Relaxed crystal structures

Pm2Pd6B (P4/mmm), relaxed in r2SCAN:
{"group": "P4/mmm", "cell": {"a": 4.322, "c": 8.14}, "sites": [["Pm", "2g", 0, 0, 0.2577], ["Pd", "2e", 0, 0.5, 0.5], ["Pd", "2f", 0, 0.5, 0], ["Pd", "2h", 0.5, 0.5, 0.2599], ["B", "1c", 0.5, 0.5, 0]]}

La2Pd2Cd (P4/mbm), relaxed in r2SCAN:
{"group": "P4/mbm", "cell": {"a": 7.844, "c": 4.012}, "sites": [["La", "4h", 0.1747, 0.6747, 0.5], ["Pd", "4g", 0.3718, 0.8718, 0], ["Cd", "2a", 0, 0, 0]]}

Ca5PdCd2 (Fmmm), relaxed in r2SCAN:
{"group": "Fmmm", "cell": {"a": 11.546, "b": 11.677, "c": 14.368}, "sites": [["Ca", "16n", 0.3192, 0, 0.139], ["Ca", "16m", 0, 0.1565, 0.1403], ["Ca", "8e", 0.25, 0.25, 0], ["Pd", "8g", 0.1234, 0, 0], ["Cd", "8h", 0, 0.3734, 0], ["Cd", "8f", 0.25, 0.25, 0.25]]}

Sr5PdCd2 (Fmmm), relaxed in r2SCAN:
{"group": "Fmmm", "cell": {"a": 12.219, "b": 12.264, "c": 15.626}, "sites": [["Sr", "16n", 0.3192, 0, 0.1389], ["Sr", "16m", 0, 0.1595, 0.1385], ["Sr", "8e", 0.25, 0.25, 0], ["Pd", "8g", 0.1181, 0, 0], ["Cd", "8h", 0, 0.3782, 0], ["Cd", "8f", 0.25, 0.25, 0.25]]}

Ba5PdCd2 (Fmmm), relaxed in r2SCAN:
{"group": "Fmmm", "cell": {"a": 12.845, "b": 12.826, "c": 16.332}, "sites": [["Ba", "16n", 0.3172, 0, 0.1381], ["Ba", "16m", 0, 0.1607, 0.1371], ["Ba", "8e", 0.25, 0.25, 0], ["Pd", "8g", 0.1129, 0, 0], ["Cd", "8h", 0, 0.3828, 0], ["Cd", "8f", 0.25, 0.25, 0.25]]}

Ba5PdCdPb (Fmmm), relaxed in r2SCAN:
{"group": "Fmmm", "cell": {"a": 12.879, "b": 12.77, "c": 16.039}, "sites": [["Ba", "16n", 0.3104, 0, 0.14], ["Ba", "16m", 0, 0.1656, 0.1397], ["Ba", "8e", 0.25, 0.25, 0], ["Pd", "8g", 0.1102, 0, 0], ["Cd", "8h", 0, 0.3872, 0], ["Pb", "8f", 0.25, 0.25, 0.25]]}

Ba5PdTl2 (Fmmm), relaxed in r2SCAN:
{"group": "Fmmm", "cell": {"a": 12.856, "b": 12.709, "c": 16.491}, "sites": [["Ba", "16n", 0.3167, 0, 0.1379], ["Ba", "16m", 0, 0.1649, 0.1381], ["Ba", "8e", 0.25, 0.25, 0], ["Pd", "8g", 0.1098, 0, 0], ["Tl", "8h", 0, 0.3788, 0], ["Tl", "8f", 0.25, 0.25, 0.25]]}

Ho2Pd2Cd (P4/mbm), relaxed in r2SCAN:
{"group": "P4/mbm", "cell": {"a": 7.644, "c": 3.673}, "sites": [["Ho", "4h", 0.1711, 0.6711, 0.5], ["Pd", "4g", 0.3708, 0.8708, 0], ["Cd", "2a", 0, 0, 0]]}

Ho5Pd2Bi (I4/mcm), relaxed in r2SCAN:
{"group": "I4/mcm", "cell": {"a": 7.761, "c": 13.559}, "sites": [["Ho", "16l", 0.1538, 0.6538, 0.1399], ["Ho", "4c", 0, 0, 0], ["Pd", "8h", 0.3622, 0.8622, 0], ["Bi", "4a", 0, 0, 0.25]]}

Ra5PdTl2 (Fmmm), relaxed in r2SCAN:
{"group": "Fmmm", "cell": {"a": 13.169, "b": 13.108, "c": 17.07}, "sites": [["Ra", "16n", 0.3179, 0, 0.1377], ["Ra", "16m", 0, 0.1632, 0.1373], ["Ra", "8e", 0.25, 0.25, 0], ["Pd", "8g", 0.109, 0, 0], ["Tl", "8h", 0, 0.3794, 0], ["Tl", "8f", 0.25, 0.25, 0.25]]}
